Relaxed structures from a DFT study of interstitial C at the metastable form of the coincidence interface of NiAl(110) with N-terminated wurtzite AlN(000-1)

They can include metastable forms and reference structures, such as a clean host or a free molecule. Learned potentials proposed many of the starting structures, and made any amorphous part.

A slab (Al98CN44Ni54, net moment 2.9 μB), relaxed in r2SCAN with the first 38 atoms held:
197
Lattice="0 8.0993 0 -11.4542 0 0 0 0 35.63" pbc="T T F"
N -9.821 0.411 13.834
N -4.625 1.876 13.835
N -7.736 2.589 13.781
N -10.871 3.323 13.76
N -2.55 4.084 13.802
N -5.661 4.83 13.828
N -8.753 5.549 13.825
N -0.423 6.28 13.809
N -3.589 7.029 13.772
N -6.723 7.764 13.758
N -1.492 1.144 13.863
Al -2.197 5.852 14.303
Al -3.248 0.661 14.429
Al -6.376 1.395 14.372
Al -9.485 2.189 14.405
Al -10.5 5.042 14.375
Al -5.342 6.616 14.374
Al -1.157 2.929 14.454
Al -4.289 3.638 14.496
Al -7.391 4.315 14.469
Al -8.442 7.317 14.474
Al -0.1 8.026 14.504
Ni -9.312 3.598 16.742
Ni -6.408 7.71 16.663
Ni -3.569 7.716 16.778
Al -7.868 1.613 16.922
Al -4.984 1.639 16.898
Al -2.144 1.629 16.937
Ni -6.478 3.649 16.888
Ni -0.73 3.635 16.87
Ni -3.63 3.664 16.94
Ni -9.245 7.667 16.92
Al -10.753 1.602 16.951
Al -10.72 5.675 17.004
Al -7.865 5.667 16.959
Al -5.024 5.658 16.972
Al -2.141 5.668 17.018
Ni -0.677 7.699 16.954
Al -7.98 0.672 5.747
N -8.73 7.304 6.27
N -9.273 1.976 6.375
N -3.312 0.744 6.54
N -1.158 2.906 6.595
N -4.409 3.687 6.607
N -7.4 4.394 6.559
N -10.548 5.056 6.593
N -2.315 5.853 6.571
N -0.262 8.042 6.572
N -6.427 1.058 6.695
Al -10.765 3.223 6.845
Al -1.594 1.106 6.94
Al -4.63 1.9 6.943
Al -2.645 4.105 6.942
Al -8.735 5.597 6.86
Al -0.563 6.288 6.926
N -5.538 6.876 6.867
Al -10.03 0.306 6.995
Al -5.735 4.899 7.037
Al -3.589 7.122 6.96
Al -7.747 2.752 7.146
C -6.241 7.856 7.386
N -10.83 3.318 8.808
N -8.785 5.595 8.849
N -6.656 7.812 8.752
N -9.85 0.4 8.895
N -1.502 1.151 8.911
N -4.655 1.872 8.91
N -2.529 4.055 8.901
N -0.448 6.255 8.896
N -3.563 7.031 8.934
N -7.761 2.627 8.993
N -5.671 4.825 8.97
Al -3.248 0.71 9.406
Al -1.149 2.894 9.408
Al -4.288 3.628 9.403
Al -7.422 4.419 9.436
Al -10.515 5.101 9.386
Al -2.197 5.822 9.399
Al -5.278 6.552 9.428
Al -8.48 7.331 9.366
Al -0.152 8.035 9.402
Al -6.361 1.487 9.468
Al -9.506 2.135 9.454
N -1.152 2.921 11.334
N -4.293 3.656 11.348
N -10.513 5.12 11.327
N -5.342 6.618 11.335
N -8.437 7.349 11.292
N -0.124 8.07 11.347
N -3.24 0.73 11.355
N -6.37 1.438 11.352
N -9.505 2.174 11.351
N -7.417 4.403 11.359
N -2.199 5.859 11.352
Al -3.578 7.064 11.844
Al -9.837 0.417 11.897
Al -1.492 1.166 11.906
Al -4.614 1.905 11.898
Al -7.756 2.639 11.867
Al -10.874 3.366 11.872
Al -2.546 4.096 11.875
Al -5.663 4.844 11.887
Al -8.774 5.589 11.89
Al -0.444 6.308 11.868
Al -6.714 7.786 11.879
Al -10.716 3.633 18.892
Al -7.886 3.633 18.891
Al -5.026 3.646 18.93
Al -2.144 3.646 18.926
Al -10.715 7.691 18.941
Al -7.833 7.693 18.892
Al -5.023 7.705 18.855
Al -2.169 7.702 18.913
Ni -9.284 1.591 18.952
Ni -6.434 1.635 18.951
Ni -3.597 1.638 18.979
Ni -0.718 1.614 18.978
Ni -9.267 5.666 18.99
Ni -6.448 5.654 18.995
Ni -3.607 5.678 18.97
Ni -0.698 5.672 18.973
Ni -9.292 3.642 20.931
Ni -0.702 3.643 20.935
Ni -6.436 7.694 20.932
Ni -3.597 7.701 20.934
Al -10.721 1.619 20.966
Al -7.865 1.617 20.971
Al -5.019 1.619 20.974
Al -2.151 1.62 20.973
Ni -6.448 3.645 20.964
Ni -3.587 3.646 20.968
Al -10.725 5.667 20.976
Al -7.866 5.669 20.99
Al -5.011 5.674 20.982
Al -2.149 5.674 20.97
Ni -9.28 7.693 20.966
Ni -0.712 7.697 20.962
Ni -9.292 1.614 22.992
Ni -6.444 1.631 22.995
Ni -3.594 1.621 22.988
Ni -0.699 1.613 22.975
Al -10.719 3.645 22.983
Al -7.883 3.642 22.993
Al -5.021 3.644 22.995
Al -2.132 3.645 22.971
Ni -9.298 5.679 22.997
Ni -6.439 5.657 22.992
Ni -3.58 5.666 22.993
Ni -0.709 5.678 22.986
Al -10.718 7.695 22.99
Al -7.855 7.697 23.007
Al -5.026 7.695 22.998
Al -2.156 7.695 22.983
Al -10.712 1.621 25.002
Al -7.866 1.619 25.017
Al -5.036 1.62 25.027
Al -2.146 1.617 24.963
Ni -6.477 3.649 25.044
Ni -3.571 3.643 24.987
Ni -0.693 3.64 25.008
Al -10.738 5.67 24.996
Al -7.861 5.674 24.998
Al -5.013 5.677 25.009
Al -2.138 5.676 24.996
Ni -3.606 7.701 25.029
Ni -0.684 7.7 25.011
Ni -9.282 3.648 25.069
Ni -9.279 7.691 25.065
Ni -6.463 7.699 25.102
Ni -0.729 1.623 26.94
Ni -9.316 5.681 26.931
Ni -9.294 1.605 26.992
Ni -3.548 1.606 26.974
Al -4.974 3.645 26.975
Al -2.149 3.658 26.991
Ni -6.432 5.664 26.988
Ni -3.571 5.702 27.007
Ni -0.694 5.676 27.019
Al -2.128 7.695 26.981
Ni -6.495 1.646 27.055
Al -10.702 3.641 27.088
Al -10.686 7.7 27.103
Al -5.066 7.716 27.122
Al -7.915 3.637 27.212
Al -7.881 7.676 27.229
Ni -6.204 3.701 28.898
Ni -3.537 3.672 28.924
Ni -0.793 3.667 28.905
Ni -7.955 5.497 28.852
Ni -3.498 7.708 28.908
Ni -0.782 7.692 28.912
Al -10.839 1.629 28.962
Al -4.943 1.635 29.035
Al -10.634 5.664 29.016
Al -5.018 5.734 29.072
Al -2.14 5.682 29.148
Al -2.144 1.636 29.151

A slab (Al98N44Ni54, net moment 6.8 μB), relaxed in r2SCAN with the first 38 atoms held:
196
Lattice="0 8.0993 0 -11.4542 0 0 0 0 35.63" pbc="T T F"
N -9.821 0.411 13.834
N -4.625 1.876 13.835
N -7.736 2.589 13.781
N -10.871 3.323 13.76
N -2.55 4.084 13.802
N -5.661 4.83 13.828
N -8.753 5.549 13.825
N -0.423 6.28 13.809
N -3.589 7.029 13.772
N -6.723 7.764 13.758
N -1.492 1.144 13.863
Al -2.197 5.852 14.303
Al -3.248 0.661 14.429
Al -6.376 1.395 14.372
Al -9.485 2.189 14.405
Al -10.5 5.042 14.375
Al -5.342 6.616 14.374
Al -1.157 2.929 14.454
Al -4.289 3.638 14.496
Al -7.391 4.315 14.469
Al -8.442 7.317 14.474
Al -0.1 8.026 14.504
Ni -9.312 3.598 16.742
Ni -6.408 7.71 16.663
Ni -3.569 7.716 16.778
Al -7.868 1.613 16.922
Al -4.984 1.639 16.898
Al -2.144 1.629 16.937
Ni -6.478 3.649 16.888
Ni -0.73 3.635 16.87
Ni -3.63 3.664 16.94
Ni -9.245 7.667 16.92
Al -10.753 1.602 16.951
Al -10.72 5.675 17.004
Al -7.865 5.667 16.959
Al -5.024 5.658 16.972
Al -2.141 5.668 17.018
Ni -0.677 7.699 16.954
Al -7.87 0.706 5.779
N -8.734 7.367 6.239
N -6.465 1.598 6.347
N -9.328 2.023 6.406
N -3.279 0.736 6.494
N -7.433 4.48 6.55
N -2.179 5.82 6.491
N -5.09 6.435 6.5
N -1.097 2.914 6.591
N -4.297 3.607 6.632
N -10.495 5.078 6.615
N -0.233 8.055 6.673
Al -4.717 1.773 6.877
Al -10.717 3.244 6.862
Al -2.521 4.125 6.95
Al -8.722 5.691 6.886
Al -3.401 7.093 6.91
Al -9.946 0.381 7.048
Al -1.607 1.171 6.953
Al -7.738 2.793 7.049
Al -5.735 4.772 6.982
Al -0.498 6.236 6.961
N -4.656 1.883 8.85
N -10.837 3.331 8.832
N -9.852 0.4 8.932
N -1.489 1.138 8.895
N -7.746 2.645 8.944
N -2.531 4.051 8.892
N -5.637 4.828 8.895
N -8.792 5.599 8.862
N -0.439 6.279 8.908
N -3.568 7.028 8.881
N -6.7 7.759 9.119
Al -3.267 0.706 9.375
Al -6.376 1.433 9.415
Al -9.475 2.153 9.438
Al -1.14 2.892 9.412
Al -4.286 3.618 9.419
Al -7.41 4.422 9.41
Al -10.506 5.104 9.402
Al -2.203 5.829 9.391
Al -5.31 6.591 9.418
Al -8.455 7.328 9.437
Al -0.135 8.043 9.459
N -3.246 0.728 11.332
N -9.496 2.181 11.348
N -1.158 2.917 11.334
N -4.288 3.652 11.343
N -7.406 4.415 11.343
N -10.519 5.117 11.337
N -2.193 5.86 11.341
N -6.36 1.472 11.36
N -5.308 6.587 11.358
N -8.486 7.341 11.368
N -0.135 8.078 11.373
Al -3.575 7.059 11.845
Al -6.711 7.787 11.8
Al -9.839 0.427 11.911
Al -1.506 1.168 11.912
Al -4.623 1.903 11.895
Al -7.743 2.645 11.856
Al -10.872 3.361 11.866
Al -2.546 4.098 11.873
Al -5.658 4.841 11.896
Al -8.776 5.584 11.899
Al -0.442 6.308 11.874
Al -10.715 3.633 18.892
Al -7.886 3.632 18.89
Al -5.026 3.645 18.93
Al -2.144 3.646 18.926
Al -10.715 7.691 18.94
Al -7.833 7.693 18.89
Al -5.023 7.704 18.853
Al -2.168 7.701 18.912
Ni -9.284 1.591 18.953
Ni -6.434 1.634 18.953
Ni -3.598 1.637 18.979
Ni -0.717 1.614 18.978
Ni -9.268 5.665 18.991
Ni -6.448 5.654 18.997
Ni -3.607 5.677 18.971
Ni -0.698 5.671 18.974
Ni -9.292 3.641 20.931
Ni -0.702 3.642 20.936
Ni -6.436 7.693 20.93
Ni -3.597 7.699 20.934
Al -10.721 1.618 20.966
Al -7.865 1.616 20.971
Al -5.019 1.618 20.974
Al -2.151 1.619 20.973
Ni -6.448 3.644 20.965
Ni -3.587 3.645 20.967
Al -10.725 5.667 20.976
Al -7.866 5.668 20.99
Al -5.011 5.673 20.982
Al -2.149 5.673 20.971
Ni -9.28 7.692 20.966
Ni -0.712 7.696 20.962
Ni -9.293 1.613 22.991
Ni -6.444 1.629 22.994
Ni -3.594 1.62 22.988
Ni -0.699 1.612 22.975
Al -10.719 3.644 22.983
Al -7.883 3.641 22.993
Al -5.021 3.643 22.996
Al -2.132 3.643 22.971
Ni -9.298 5.677 22.997
Ni -6.439 5.655 22.992
Ni -3.581 5.664 22.993
Ni -0.709 5.676 22.986
Al -10.718 7.694 22.99
Al -7.855 7.696 23.007
Al -5.026 7.694 22.998
Al -2.156 7.693 22.982
Al -10.712 1.619 25.002
Al -7.866 1.617 25.017
Al -5.036 1.618 25.026
Al -2.147 1.616 24.963
Ni -6.477 3.647 25.045
Ni -3.571 3.641 24.988
Ni -0.693 3.638 25.008
Al -10.738 5.668 24.996
Al -7.861 5.672 24.998
Al -5.014 5.675 25.009
Al -2.138 5.675 24.996
Ni -3.606 7.699 25.029
Ni -0.684 7.698 25.011
Ni -9.282 3.646 25.069
Ni -9.279 7.689 25.066
Ni -6.463 7.697 25.102
Ni -0.729 1.621 26.94
Ni -9.316 5.678 26.931
Ni -9.295 1.602 26.992
Ni -3.548 1.603 26.974
Al -4.974 3.643 26.975
Al -2.149 3.655 26.991
Ni -6.432 5.661 26.988
Ni -3.571 5.699 27.007
Ni -0.695 5.674 27.018
Al -2.128 7.692 26.981
Ni -6.495 1.643 27.055
Al -10.702 3.638 27.088
Al -10.686 7.697 27.103
Al -5.066 7.713 27.122
Al -7.915 3.634 27.212
Al -7.881 7.674 27.229
Ni -6.204 3.698 28.898
Ni -3.537 3.669 28.924
Ni -0.793 3.664 28.906
Ni -7.956 5.494 28.852
Ni -3.498 7.705 28.907
Ni -0.782 7.689 28.912
Al -10.839 1.626 28.962
Al -4.943 1.632 29.035
Al -10.635 5.661 29.016
Al -5.018 5.732 29.072
Al -2.14 5.679 29.148
Al -2.144 1.633 29.151

A slab (Al98CN44Ni54, net moment 6.8 μB), relaxed in r2SCAN with the first 38 atoms held:
197
Lattice="0 8.0993 0 -11.4542 0 0 0 0 35.63" pbc="T T F"
N -9.821 0.411 13.834
N -4.625 1.876 13.835
N -7.736 2.589 13.781
N -10.871 3.323 13.76
N -2.55 4.084 13.802
N -5.661 4.83 13.828
N -8.753 5.549 13.825
N -0.423 6.28 13.809
N -3.589 7.029 13.772
N -6.723 7.764 13.758
N -1.492 1.144 13.863
Al -2.197 5.852 14.303
Al -3.248 0.661 14.429
Al -6.376 1.395 14.372
Al -9.485 2.189 14.405
Al -10.5 5.042 14.375
Al -5.342 6.616 14.374
Al -1.157 2.929 14.454
Al -4.289 3.638 14.496
Al -7.391 4.315 14.469
Al -8.442 7.317 14.474
Al -0.1 8.026 14.504
Ni -9.312 3.598 16.742
Ni -6.408 7.71 16.663
Ni -3.569 7.716 16.778
Al -7.868 1.613 16.922
Al -4.984 1.639 16.898
Al -2.144 1.629 16.937
Ni -6.478 3.649 16.888
Ni -0.73 3.635 16.87
Ni -3.63 3.664 16.94
Ni -9.245 7.667 16.92
Al -10.753 1.602 16.951
Al -10.72 5.675 17.004
Al -7.865 5.667 16.959
Al -5.024 5.658 16.972
Al -2.141 5.668 17.018
Ni -0.677 7.699 16.954
N -6.366 1.45 6.546
N -4.283 3.671 6.541
N -10.532 5.139 6.515
N -0.119 8.079 6.5
N -3.243 0.728 6.624
N -9.49 2.199 6.629
N -1.164 2.924 6.631
N -7.407 4.399 6.618
N -2.197 5.879 6.639
N -5.324 6.611 6.551
N -8.446 7.353 6.626
Al -9.89 0.412 6.948
Al -1.443 1.11 6.947
Al -4.662 1.942 6.921
Al -5.611 4.865 6.919
Al -0.391 6.337 6.904
Al -6.646 7.802 6.928
Al -7.696 2.594 6.961
Al -10.859 3.439 6.965
Al -2.587 4.093 6.974
Al -8.842 5.564 6.952
Al -3.629 7.045 6.976
N -9.813 0.405 8.892
N -1.506 1.153 8.892
N -4.601 1.864 8.894
N -7.755 2.628 8.901
N -10.869 3.333 8.909
N -2.522 4.093 8.912
N -5.671 4.809 8.892
N -8.77 5.562 8.896
N -0.459 6.295 8.902
N -3.558 7.034 8.92
N -6.716 7.764 8.903
Al -3.238 0.702 9.441
Al -6.358 1.428 9.38
Al -9.488 2.158 9.433
Al -1.162 2.898 9.439
Al -4.287 3.633 9.395
Al -7.402 4.382 9.434
Al -10.53 5.114 9.389
Al -2.183 5.85 9.442
Al -5.333 6.575 9.38
Al -8.447 7.32 9.431
Al -0.121 8.058 9.394
N -6.363 1.452 11.326
N -9.49 2.177 11.346
N -4.291 3.659 11.337
N -10.521 5.129 11.338
N -5.331 6.599 11.326
N -8.465 7.338 11.348
N -0.123 8.087 11.344
N -3.239 0.724 11.365
N -1.17 2.917 11.353
N -7.407 4.394 11.354
N -2.197 5.866 11.37
Al -6.712 7.788 11.837
Al -9.833 0.425 11.903
Al -1.493 1.164 11.92
Al -4.625 1.907 11.886
Al -7.742 2.629 11.862
Al -10.872 3.365 11.855
Al -2.551 4.099 11.882
Al -5.661 4.844 11.888
Al -8.776 5.579 11.894
Al -0.437 6.321 11.871
Al -3.59 7.057 11.851
Al -10.714 3.633 18.893
Al -7.887 3.632 18.892
Al -5.027 3.644 18.933
Al -2.144 3.645 18.928
Al -10.715 7.692 18.939
Al -7.834 7.695 18.89
Al -5.023 7.705 18.852
Al -2.168 7.702 18.911
Ni -9.284 1.593 18.954
Ni -6.434 1.634 18.955
Ni -3.598 1.638 18.982
Ni -0.717 1.615 18.981
Ni -9.268 5.669 18.984
Ni -6.448 5.654 18.992
Ni -3.608 5.677 18.971
Ni -0.697 5.67 18.972
Ni -9.292 3.643 20.934
Ni -0.697 3.643 20.939
Ni -6.437 7.693 20.924
Ni -3.599 7.699 20.929
Al -10.719 1.619 20.971
Al -7.868 1.617 20.974
Al -5.023 1.619 20.979
Al -2.147 1.62 20.976
Ni -6.454 3.641 20.971
Ni -3.586 3.643 20.975
Al -10.723 5.666 20.973
Al -7.869 5.667 20.985
Al -5.014 5.67 20.978
Al -2.147 5.671 20.967
Ni -9.281 7.697 20.966
Ni -0.711 7.695 20.957
Ni -9.295 1.588 23.011
Ni -6.453 1.626 23.008
Ni -3.588 1.625 22.987
Ni -0.693 1.614 22.984
Al -10.713 3.639 22.994
Al -7.893 3.636 23.002
Al -5.03 3.64 23
Al -2.119 3.642 22.982
Ni -9.3 5.675 22.993
Ni -6.446 5.653 22.984
Ni -3.579 5.657 22.982
Ni -0.704 5.67 22.977
Al -10.723 7.687 22.988
Al -7.855 7.688 22.999
Al -5.024 7.694 22.987
Al -2.153 7.693 22.973
Al -10.72 1.615 25.017
Al -7.873 1.608 25.035
Al -5.033 1.621 25.021
Al -2.14 1.621 24.966
Ni -3.572 3.639 24.981
Ni -0.654 3.644 25.05
Al -10.737 5.662 24.998
Al -7.866 5.671 24.993
Al -5.007 5.672 24.985
Al -2.139 5.667 24.983
Ni -3.593 7.702 25.009
Ni -0.699 7.692 25.005
Ni -9.289 3.622 25.097
Ni -6.507 3.646 25.067
Ni -9.288 7.68 25.058
Ni -6.448 7.704 25.07
Ni -6.398 5.658 26.937
Ni -9.304 5.802 26.923
Ni -9.321 1.568 26.994
Ni -3.552 1.598 26.968
Ni -0.737 1.638 26.968
Al -4.983 3.639 26.972
Al -2.17 3.652 26.975
Ni -3.579 5.693 26.994
Ni -0.725 5.657 27.006
Al -2.134 7.692 26.968
Ni -6.479 1.649 27.052
Al -10.73 7.703 27.096
Al -5.061 7.704 27.099
Al -10.642 3.656 27.213
Al -7.84 7.709 27.226
Al -7.93 3.591 27.303
C -9.238 4.715 28.514
Ni -6.137 3.648 28.949
Ni -3.564 3.631 28.92
Ni -0.9 3.601 28.907
Ni -7.703 5.548 28.863
Ni -3.496 7.681 28.888
Ni -0.819 7.651 28.929
Al -10.883 1.549 28.987
Al -4.954 1.571 29.033
Al -10.876 5.663 29.126
Al -5.014 5.73 29.071
Al -2.183 1.589 29.174
Al -2.201 5.643 29.16

A slab (Al98CN44Ni54, net moment 6.8 μB), relaxed in r2SCAN with the first 38 atoms held:
197
Lattice="0 8.0993 0 -11.4542 0 0 0 0 35.63" pbc="T T F"
N -9.821 0.411 13.834
N -4.625 1.876 13.835
N -7.736 2.589 13.781
N -10.871 3.323 13.76
N -2.55 4.084 13.802
N -5.661 4.83 13.828
N -8.753 5.549 13.825
N -0.423 6.28 13.809
N -3.589 7.029 13.772
N -6.723 7.764 13.758
N -1.492 1.144 13.863
Al -2.197 5.852 14.303
Al -3.248 0.661 14.429
Al -6.376 1.395 14.372
Al -9.485 2.189 14.405
Al -10.5 5.042 14.375
Al -5.342 6.616 14.374
Al -1.157 2.929 14.454
Al -4.289 3.638 14.496
Al -7.391 4.315 14.469
Al -8.442 7.317 14.474
Al -0.1 8.026 14.504
Ni -9.312 3.598 16.742
Ni -6.408 7.71 16.663
Ni -3.569 7.716 16.778
Al -7.868 1.613 16.922
Al -4.984 1.639 16.898
Al -2.144 1.629 16.937
Ni -6.478 3.649 16.888
Ni -0.73 3.635 16.87
Ni -3.63 3.664 16.94
Ni -9.245 7.667 16.92
Al -10.753 1.602 16.951
Al -10.72 5.675 17.004
Al -7.865 5.667 16.959
Al -5.024 5.658 16.972
Al -2.141 5.668 17.018
Ni -0.677 7.699 16.954
N -6.366 1.45 6.546
N -4.283 3.671 6.54
N -10.532 5.139 6.515
N -0.119 8.079 6.5
N -3.243 0.728 6.624
N -9.49 2.199 6.629
N -1.164 2.924 6.631
N -7.407 4.399 6.618
N -2.197 5.879 6.639
N -5.324 6.611 6.552
N -8.446 7.353 6.626
Al -9.89 0.412 6.948
Al -1.443 1.11 6.947
Al -4.662 1.942 6.921
Al -5.611 4.864 6.919
Al -0.391 6.337 6.904
Al -6.646 7.802 6.928
Al -7.696 2.593 6.961
Al -10.859 3.439 6.965
Al -2.588 4.093 6.974
Al -8.841 5.564 6.952
Al -3.629 7.045 6.976
N -9.813 0.405 8.892
N -1.506 1.153 8.891
N -4.601 1.864 8.894
N -7.755 2.628 8.901
N -10.869 3.333 8.91
N -2.522 4.093 8.912
N -5.671 4.81 8.892
N -8.77 5.562 8.895
N -0.459 6.295 8.902
N -3.558 7.034 8.92
N -6.716 7.764 8.903
Al -3.238 0.702 9.441
Al -6.358 1.427 9.38
Al -9.488 2.158 9.433
Al -1.162 2.898 9.439
Al -4.287 3.633 9.395
Al -7.402 4.382 9.434
Al -10.53 5.114 9.389
Al -2.183 5.85 9.442
Al -5.333 6.575 9.38
Al -8.447 7.32 9.43
Al -0.121 8.058 9.394
N -6.363 1.452 11.326
N -9.49 2.177 11.346
N -4.291 3.659 11.337
N -10.521 5.129 11.338
N -5.331 6.599 11.326
N -8.465 7.338 11.348
N -0.123 8.087 11.344
N -3.239 0.723 11.365
N -1.17 2.917 11.353
N -7.407 4.394 11.354
N -2.197 5.866 11.37
Al -6.712 7.788 11.837
Al -9.833 0.425 11.903
Al -1.493 1.164 11.92
Al -4.625 1.907 11.886
Al -7.742 2.629 11.862
Al -10.872 3.365 11.854
Al -2.551 4.099 11.882
Al -5.661 4.844 11.888
Al -8.776 5.579 11.893
Al -0.437 6.321 11.872
Al -3.59 7.057 11.851
Al -10.715 3.633 18.89
Al -7.886 3.63 18.89
Al -5.026 3.644 18.929
Al -2.144 3.646 18.924
Al -10.714 7.691 18.942
Al -7.833 7.692 18.893
Al -5.024 7.703 18.855
Al -2.168 7.701 18.914
Ni -9.284 1.591 18.955
Ni -6.434 1.632 18.952
Ni -3.597 1.637 18.981
Ni -0.717 1.614 18.979
Ni -6.448 5.65 18.992
Ni -9.268 5.665 18.987
Ni -3.608 5.677 18.97
Ni -0.697 5.672 18.975
Ni -9.293 3.643 20.927
Ni -0.698 3.642 20.932
Ni -6.437 7.691 20.936
Ni -3.599 7.7 20.936
Al -10.718 1.618 20.97
Al -7.864 1.617 20.973
Al -5.021 1.618 20.976
Al -2.151 1.619 20.973
Ni -6.45 3.641 20.963
Ni -3.585 3.647 20.963
Al -10.724 5.67 20.975
Al -7.868 5.67 20.987
Al -5.012 5.675 20.979
Al -2.148 5.674 20.969
Ni -9.278 7.696 20.971
Ni -0.71 7.698 20.967
Ni -9.286 1.617 23.003
Ni -3.594 1.62 22.988
Ni -0.703 1.608 22.972
Ni -6.443 1.656 23.005
Al -10.723 3.645 22.981
Al -2.131 3.645 22.965
Al -7.885 3.65 22.987
Al -5.013 3.651 22.991
Ni -9.301 5.68 22.994
Ni -6.438 5.662 22.984
Ni -3.578 5.671 22.985
Ni -0.709 5.683 22.987
Al -10.711 7.697 22.997
Al -7.851 7.701 23.012
Al -5.03 7.7 23.005
Al -2.162 7.696 22.991
Al -10.726 1.617 24.995
Al -7.857 1.626 25.027
Al -5.028 1.619 25.024
Al -2.15 1.611 24.966
Ni -3.553 3.644 24.984
Ni -0.708 3.641 25.002
Ni -6.462 3.662 25.029
Al -10.736 5.667 24.997
Al -7.873 5.671 24.984
Al -4.999 5.68 24.995
Al -2.141 5.681 24.997
Ni -0.682 7.696 25.008
Ni -9.298 3.633 25.056
Ni -9.254 7.689 25.094
Ni -6.461 7.714 25.12
Ni -3.631 7.696 25.06
Ni -0.735 1.624 26.944
Ni -6.444 5.549 26.91
Ni -9.324 5.67 26.939
Ni -9.321 1.604 26.974
Ni -3.553 1.582 26.986
Ni -6.449 1.676 27.031
Al -4.944 3.641 26.969
Al -2.15 3.653 26.995
Ni -3.557 5.714 27.028
Ni -0.694 5.675 27.016
Al -2.112 7.693 26.975
Al -10.71 3.645 27.084
Al -10.694 7.697 27.1
Al -7.943 3.596 27.209
Al -5.132 7.681 27.211
Al -7.898 7.757 27.314
C -6.659 6.672 28.496
Ni -6.212 3.65 28.869
Ni -3.538 3.712 28.941
Ni -0.798 3.675 28.904
Ni -7.959 5.487 28.867
Ni -3.434 7.737 28.901
Ni -0.764 7.707 28.92
Al -10.822 1.638 28.955
Al -4.901 1.672 29.04
Al -10.661 5.664 29.024
Al -4.986 5.729 29.139
Al -2.127 1.663 29.165
Al -2.115 5.698 29.163
